Relaxed structures: K2Mg3SiP4

In K2Mg3SiP4, one Mg atom in 9 (site 1 of 3) was replaced by Cu, Ag or Sb. All runs used one cell of 30 atoms, in which the atoms and the lattice relaxed.

K2Mg3SiP4 (C2), relaxed in r2SCAN:
{"group": "C2", "cell": {"a": 5.907, "b": 13.881, "c": 5.919, "beta": 90.02}, "sites": [["K", "4c", 0.25, 0.75, 0.7347], ["Mg", "2a", 0, 0, 0], ["Mg", "2a", 0, 0.5, 0], ["Mg", "2b", 0, 0.5, 0.5], ["P", "4c", 0.224, 0.9012, 0.2756], ["P", "4c", 0.224, 0.0988, 0.7244], ["Si", "2b", 0, 0, 0.5]]}

K2Mg3SiP4 (C2), relaxed in PBEsol:
{"group": "C2", "cell": {"a": 5.882, "b": 13.678, "c": 5.893, "beta": 90.03}, "sites": [["K", "4c", 0.25, 0.25, 0.2644], ["Mg", "2a", 0, 0, 0], ["Mg", "2a", 0, 0.5, 0], ["Mg", "2b", 0, 0.5, 0.5], ["P", "4c", 0.2234, 0.8984, 0.2761], ["P", "4c", 0.2235, 0.1016, 0.7239], ["Si", "2b", 0, 0.9999, 0.5]]}

K2Mg3SiP4 (C2), relaxed in r2SCAN+SOC:
{"group": "C2", "cell": {"a": 5.907, "b": 13.881, "c": 5.919, "beta": 90.02}, "sites": [["K", "4c", 0.25, 0.75, 0.7347], ["Mg", "2a", 0, 0, 0], ["Mg", "2a", 0, 0.5, 0], ["Mg", "2b", 0, 0.5, 0.5], ["P", "4c", 0.224, 0.9012, 0.2756], ["P", "4c", 0.224, 0.0988, 0.7244], ["Si", "2b", 0, 0, 0.5]]}

K2Mg3SiP4 (started in C2), relaxed in HSE06:
{"group": "C222", "cell": {"a": 5.907, "b": 13.981, "c": 5.923}, "sites": [["K", "4k", 0.25, 0.25, 0.7317], ["Mg", "2a", 0, 0, 0], ["Mg", "2b", 0, 0.5, 0], ["Mg", "2d", 0, 0, 0.5], ["P", "8l", 0.2231, 0.4019, 0.2764], ["Si", "2c", 0, 0.5, 0.5]]}

Cu substituting for Mg (site 1 of 3) in K2Mg3SiP4 (C2), 1 in 9, relaxed in r2SCAN:
30
Lattice="5.7972 0 -5.9025 -2.918 -6.9166 -5.9217 -2.918 6.9166 -5.9217" pbc="T T T"
Si -0.032 0.003 -14.788
P -1.334 -1.39 -13.465
P 1.308 1.373 -13.474
K 1.446 -3.448 -13.367
Mg 0.015 -0.008 -11.85
Mg -2.931 -0.006 -11.837
K -1.436 -3.486 -10.269
K 1.407 3.468 -10.288
P 1.545 -5.544 -10.181
P -4.528 -1.39 -10.209
P 1.339 -1.364 -10.227
P -1.321 1.369 -10.238
Mg -2.89 -0.039 -8.876
Si -0.001 0.005 -8.909
Mg 2.886 0.053 -8.867
Mg -0.054 6.878 -8.876
P -1.622 -5.548 -7.515
K 1.452 -3.435 -7.452
P 4.432 -1.364 -7.507
P -1.199 -1.347 -7.512
P 1.186 1.368 -7.505
K -1.508 3.431 -7.483
Mg -2.787 0.009 -5.927
Cu -0.013 -0.012 -5.915
Mg 2.761 0.009 -5.903
Mg 5.756 -0.008 -5.883
K -1.477 -3.435 -4.379
P 1.173 -1.347 -4.319
P -1.212 1.368 -4.326
Si -0.025 0.005 -2.921

Cu substituting for Mg (site 1 of 3) in K2Mg3SiP4 (C2), 1 in 9, relaxed in PBEsol:
30
Lattice="5.7681 0 -5.8687 -2.9037 -6.8142 -5.8881 -2.9037 6.8142 -5.8881" pbc="T T T"
Si -0.033 0.001 -14.704
P -1.322 -1.413 -13.389
P 1.301 1.388 -13.401
K 1.445 -3.398 -13.285
Mg -2.917 -0.009 -11.77
Mg 0.018 -0.009 -11.779
K -1.417 -3.429 -10.211
P -4.512 -1.413 -10.15
P 1.338 -1.377 -10.158
P -1.315 1.384 -10.173
K 1.393 3.416 -10.235
P 1.537 -5.426 -10.119
Si -0.001 0.005 -8.85
Mg -2.874 -0.053 -8.822
Mg 2.871 0.083 -8.816
Mg -0.056 6.761 -8.829
P -1.614 -5.431 -7.478
P -1.181 -1.368 -7.458
P 4.404 -1.377 -7.474
K 1.453 -3.386 -7.402
P 1.163 1.393 -7.45
K -1.513 3.385 -7.44
Mg -2.766 0.01 -5.892
Cu -0.013 -0.009 -5.882
Mg 2.74 0.01 -5.871
Mg 5.724 -0.009 -5.853
K -1.479 -3.386 -4.361
P 1.155 -1.368 -4.305
P -1.189 1.393 -4.313
Si -0.025 0.005 -2.913

Cu substituting for Mg (site 1 of 3) in K2Mg3SiP4 (C2), 1 in 9, relaxed in r2SCAN+SOC:
30
Lattice="5.7972 0 -5.9021 -2.9179 -6.9185 -5.9212 -2.9179 6.9185 -5.9212" pbc="T T T"
Si -0.032 0.003 -14.787
P -1.334 -1.39 -13.464
P 1.308 1.372 -13.473
K 1.447 -3.449 -13.366
Mg -2.931 -0.006 -11.836
Mg 0.015 -0.008 -11.849
K -1.435 -3.486 -10.268
K 1.407 3.469 -10.287
P 1.545 -5.546 -10.18
P -4.527 -1.39 -10.208
P 1.339 -1.364 -10.225
P -1.321 1.369 -10.237
Mg -2.889 -0.039 -8.875
Si -0.001 0.005 -8.908
Mg 2.886 0.054 -8.866
Mg -0.054 6.88 -8.876
P -1.623 -5.55 -7.514
K 1.453 -3.436 -7.452
P 4.432 -1.364 -7.506
P -1.199 -1.348 -7.511
P 1.186 1.369 -7.504
K -1.508 3.432 -7.483
Mg -2.786 0.008 -5.927
Cu -0.013 -0.011 -5.915
Mg 2.761 0.008 -5.903
Mg 5.756 -0.008 -5.883
K -1.479 -3.436 -4.378
P 1.173 -1.348 -4.318
P -1.211 1.369 -4.325
Si -0.025 0.005 -2.922

Cu substituting for Mg (site 1 of 3) in K2Mg3SiP4 (C2), 1 in 9, relaxed in HSE06:
30
Lattice="5.7733 0 -5.8893 -2.9262 -7.0047 -5.9283 -2.9262 7.0047 -5.9283" pbc="T T T"
Si -0.066 0.009 -14.788
P -1.356 -1.392 -13.473
P 1.271 1.382 -13.478
K 1.42 -3.482 -13.387
Mg -0.011 -0.006 -11.853
Mg -2.953 -0.006 -11.844
K 1.374 3.523 -10.261
P 1.523 -5.623 -10.17
K -1.443 -3.518 -10.238
P -4.549 -1.392 -10.215
P 1.309 -1.368 -10.224
P -1.336 1.375 -10.234
Mg -2.906 -0.042 -8.885
Si -0.026 0.007 -8.916
Mg 2.86 0.027 -8.86
Mg -0.073 6.962 -8.874
P -1.643 -5.63 -7.525
K 1.435 -3.487 -7.471
P -1.21 -1.368 -7.528
P 4.411 -1.368 -7.496
P 1.156 1.382 -7.513
K -1.536 3.486 -7.521
Mg -2.795 0.012 -5.94
Cu -0.026 -0.033 -5.915
Mg 2.743 0.012 -5.891
Mg 5.731 -0.006 -5.867
K -1.488 -3.487 -4.36
P 1.158 -1.368 -4.303
P -1.209 1.382 -4.318
Si -0.027 0.007 -2.915

Ag substituting for Mg (site 1 of 3) in K2Mg3SiP4 (C2), 1 in 9, relaxed in r2SCAN:
30
Lattice="5.8064 0 -5.9602 -2.9309 -6.9414 -5.9875 -2.9309 6.9414 -5.9875" pbc="T T T"
Si -0.046 0.009 -14.946
P -1.343 -1.376 -13.611
P 1.298 1.381 -13.627
K 1.432 -3.437 -13.51
Mg -2.949 -0.007 -11.966
Mg 0.005 0.002 -11.998
K -1.465 -3.51 -10.376
P 1.331 -1.378 -10.382
P -1.331 1.375 -10.38
K 1.406 3.504 -10.394
P 1.54 -5.561 -10.277
P -4.556 -1.376 -10.321
Si -0.01 0.002 -9.066
Mg -2.915 -0.008 -9.002
Mg 2.885 -0.04 -8.958
Mg -0.052 6.933 -8.942
P -1.25 -1.396 -7.728
P 1.234 1.406 -7.717
P -1.637 -5.566 -7.565
K 1.435 -3.459 -7.55
K -1.502 3.431 -7.569
P 4.438 -1.378 -7.535
Mg -2.813 0.006 -6.011
Ag -0.018 0.001 -5.978
Mg 2.776 0.006 -5.946
Mg 5.764 0.002 -5.919
K -1.472 -3.459 -4.407
P 1.213 -1.396 -4.229
P -1.271 1.406 -4.24
Si -0.027 0.002 -2.891

Ag substituting for Mg (site 1 of 3) in K2Mg3SiP4 (C2), 1 in 9, relaxed in PBEsol:
30
Lattice="5.7827 0 -5.9239 -2.9164 -6.8331 -5.9487 -2.9164 6.8331 -5.9487" pbc="T T T"
Si -0.042 0.008 -14.851
P -1.33 -1.397 -13.526
P 1.293 1.397 -13.542
K 1.432 -3.386 -13.416
Mg -2.933 -0.007 -11.889
Mg 0.008 0.001 -11.916
K -1.451 -3.455 -10.316
P -4.536 -1.397 -10.253
P 1.325 -1.396 -10.305
P -1.321 1.392 -10.304
K 1.401 3.447 -10.337
P 1.54 -5.436 -10.212
Si -0.008 0.001 -8.997
Mg -2.899 -0.016 -8.938
Mg 2.875 -0.023 -8.902
Mg -0.051 6.817 -8.891
P -1.234 -1.412 -7.662
P 1.221 1.423 -7.655
P -1.628 -5.441 -7.526
K 1.434 -3.402 -7.492
P 4.424 -1.396 -7.5
K -1.499 3.379 -7.513
Mg -2.798 0.006 -5.968
Ag -0.017 0.006 -5.94
Mg 2.765 0.006 -5.913
Mg 5.741 0.001 -5.888
K -1.468 -3.402 -4.389
P 1.2 -1.412 -4.219
P -1.255 1.423 -4.226
Si -0.026 0.001 -2.884

Ag substituting for Mg (site 1 of 3) in K2Mg3SiP4 (C2), 1 in 9, relaxed in r2SCAN+SOC:
30
Lattice="5.8068 0 -5.96 -2.9309 -6.9421 -5.9872 -2.9309 6.9421 -5.9872" pbc="T T T"
Si -0.046 0.009 -14.945
P -1.343 -1.376 -13.61
P 1.299 1.381 -13.626
K 1.433 -3.437 -13.51
Mg -2.949 -0.007 -11.965
Mg 0.005 0.002 -11.997
K -1.465 -3.511 -10.375
P 1.331 -1.378 -10.381
P -1.331 1.374 -10.379
K 1.406 3.505 -10.394
P 1.541 -5.561 -10.277
P -4.556 -1.376 -10.321
Si -0.01 0.001 -9.065
Mg -2.915 -0.008 -9.002
Mg 2.885 -0.04 -8.958
Mg -0.052 6.934 -8.942
P -1.25 -1.396 -7.727
P 1.234 1.406 -7.716
P -1.636 -5.568 -7.564
K -1.503 3.431 -7.569
K 1.435 -3.459 -7.55
P 4.439 -1.378 -7.536
Mg -2.813 0.006 -6.01
Ag -0.018 0.001 -5.978
Mg 2.776 0.006 -5.946
Mg 5.765 0.002 -5.919
K -1.472 -3.459 -4.407
P 1.214 -1.396 -4.229
P -1.27 1.406 -4.24
Si -0.027 0.001 -2.891

Ag substituting for Mg (site 1 of 3) in K2Mg3SiP4 (C2), 1 in 9, relaxed in HSE06:
30
Lattice="5.7879 0 -5.9486 -2.9387 -7.0211 -5.9926 -2.9387 7.0211 -5.9926" pbc="T T T"
Mg -0.127 0.003 -17.888
Si -0.075 0.012 -14.945
P -1.365 -1.378 -13.619
P 1.263 1.389 -13.63
K 1.406 -3.466 -13.526
Mg -2.969 -0.007 -11.971
Mg -0.022 0.003 -12.002
P 1.299 -1.386 -10.381
P -1.344 1.382 -10.375
K 1.383 3.555 -10.371
P 1.526 -5.632 -10.267
K -1.478 -3.542 -10.343
P -4.572 -1.378 -10.322
Si -0.029 0.005 -9.073
Mg 2.864 -0.079 -8.952
Mg -2.929 -0.008 -9.007
Mg -0.07 7.013 -8.942
P -1.254 -1.398 -7.73
P 1.217 1.408 -7.725
P -1.655 -5.639 -7.573
K 1.416 -3.509 -7.57
K -1.521 3.479 -7.605
P 4.429 -1.386 -7.524
Mg -2.833 0.009 -6.019
Ag -0.03 -0.005 -5.978
Mg 2.773 0.009 -5.937
K -1.476 -3.509 -4.386
P 1.195 -1.398 -4.226
P -1.277 1.408 -4.231
Si -0.031 0.005 -2.883

Sb substituting for Mg (site 1 of 3) in K2Mg3SiP4 (C2), 1 in 9, relaxed in r2SCAN:
30
Lattice="5.9949 0 -6.0734 -2.9567 -6.9286 -6.0332 -2.9567 6.9286 -6.0332" pbc="T T T"
Mg 0.101 0.005 -18.085
Si 0.068 -0.018 -15.117
P -1.289 -1.364 -13.779
P 1.398 1.359 -13.77
K 1.52 -3.418 -13.619
Mg -2.93 -0.038 -12.08
Mg 0.035 0.005 -12.148
Mg 2.973 -0.013 -12.11
K 1.573 3.51 -10.581
K -1.465 -3.471 -10.454
P 1.367 -1.389 -10.504
P -1.307 1.375 -10.503
P 1.694 -5.569 -10.43
P -4.57 -1.364 -10.38
Si 0.047 0.016 -9.225
Mg 3.025 -0.152 -9.083
Mg -2.955 0.076 -9.088
Mg 0.052 -6.853 -9.039
P 1.437 1.375 -7.873
P -1.332 -1.353 -7.79
K 1.541 -3.502 -7.67
P 4.682 -1.389 -7.663
K -1.437 3.458 -7.673
P -1.595 -5.554 -7.624
Mg 3.076 -0.013 -6.057
Sb 0.027 0.032 -6.047
K -1.487 -3.502 -4.424
P 1.386 -1.353 -4.303
P -1.383 1.375 -4.22
Si 0.008 0.016 -2.868

Sb substituting for Mg (site 1 of 3) in K2Mg3SiP4 (C2), 1 in 9, relaxed in PBEsol:
30
Lattice="5.9738 0 -6.0367 -2.9506 -6.822 -6.001 -2.9506 6.822 -6.001" pbc="T T T"
Si 0.06 -0.02 -15.032
P -1.291 -1.384 -13.707
P 1.379 1.378 -13.693
K 1.518 -3.364 -13.532
Mg 0.023 0.004 -12.078
Mg -2.926 -0.043 -12.014
Mg 2.948 -0.009 -12.04
Mg -5.876 0.004 -11.949
K 1.554 3.458 -10.532
P 1.693 -5.444 -10.37
K -1.461 -3.415 -10.413
P 1.348 -1.404 -10.437
P -1.306 1.396 -10.439
P -4.562 -1.384 -10.321
Si 0.033 0.013 -9.166
Mg 0.052 -6.742 -8.989
Mg 3.011 -0.155 -9.031
Mg -2.954 0.08 -9.038
P 1.42 1.383 -7.819
P -1.334 -1.365 -7.748
P -1.596 -5.426 -7.588
K 1.53 -3.45 -7.622
P 4.674 -1.404 -7.625
K -1.442 3.407 -7.614
Sb 0.024 0.026 -6.013
Mg 3.074 -0.009 -6.023
K -1.481 -3.45 -4.404
P 1.382 -1.365 -4.278
P -1.372 1.383 -4.206
Si 0.015 0.013 -2.86

Sb substituting for Mg (site 1 of 3) in K2Mg3SiP4 (C2), 1 in 9, relaxed in r2SCAN+SOC:
30
Lattice="5.9892 0 -6.0698 -2.9597 -6.9296 -6.0354 -2.9597 6.9296 -6.0354" pbc="T T T"
Mg 0.087 0.004 -18.086
Si 0.058 -0.014 -15.117
P -1.295 -1.362 -13.782
P 1.387 1.36 -13.772
K 1.506 -3.422 -13.617
Mg -2.937 -0.025 -12.082
Mg 0.029 0.004 -12.148
Mg 2.968 -0.015 -12.11
K 1.569 3.507 -10.582
P 1.362 -1.388 -10.505
P -1.312 1.376 -10.504
P 1.689 -5.57 -10.427
K -1.473 -3.475 -10.449
P -4.578 -1.362 -10.382
Si 0.041 0.014 -9.225
Mg 3.018 -0.153 -9.082
Mg -2.959 0.075 -9.09
Mg 0.045 -6.855 -9.039
P 1.434 1.375 -7.87
P -1.338 -1.355 -7.794
K 1.536 -3.499 -7.665
P 4.674 -1.388 -7.659
K -1.44 3.455 -7.68
P -1.601 -5.553 -7.625
Mg 3.068 -0.015 -6.054
Sb 0.023 0.03 -6.047
K -1.489 -3.499 -4.428
P 1.385 -1.355 -4.299
P -1.387 1.375 -4.224
Si 0.005 0.014 -2.869

Sb substituting for Mg (site 1 of 3) in K2Mg3SiP4 (C2), 1 in 9, relaxed in HSE06:
30
Lattice="6.0144 0 -6.0678 -2.9704 -6.979 -6.0317 -2.9704 6.979 -6.0317" pbc="T T T"
Si 0.061 -0.017 -15.109
P -1.299 -1.361 -13.787
P 1.381 1.353 -13.77
K 1.496 -3.453 -13.615
Mg -2.946 -0.012 -12.075
Mg 0.021 0.001 -12.14
Mg 2.96 -0.009 -12.097
Mg -5.913 0.001 -12.011
K 1.597 3.526 -10.572
P 1.354 -1.388 -10.49
P -1.313 1.368 -10.486
P 1.712 -5.626 -10.417
K -1.471 -3.49 -10.411
P -4.593 -1.361 -10.364
Si 0.046 0.014 -9.202
Mg 3.032 -0.171 -9.078
Mg -2.967 0.074 -9.074
Mg 0.045 -6.905 -9.045
P 1.457 1.361 -7.853
P -1.326 -1.337 -7.757
K 1.553 -3.536 -7.664
P 4.71 -1.388 -7.665
K -1.45 3.489 -7.708
P -1.609 -5.611 -7.633
Mg 3.104 -0.009 -6.058
Sb 0.025 0.068 -6.044
K -1.504 -3.536 -4.423
P 1.375 -1.337 -4.331
P -1.408 1.361 -4.235
Si 0.003 0.014 -2.885
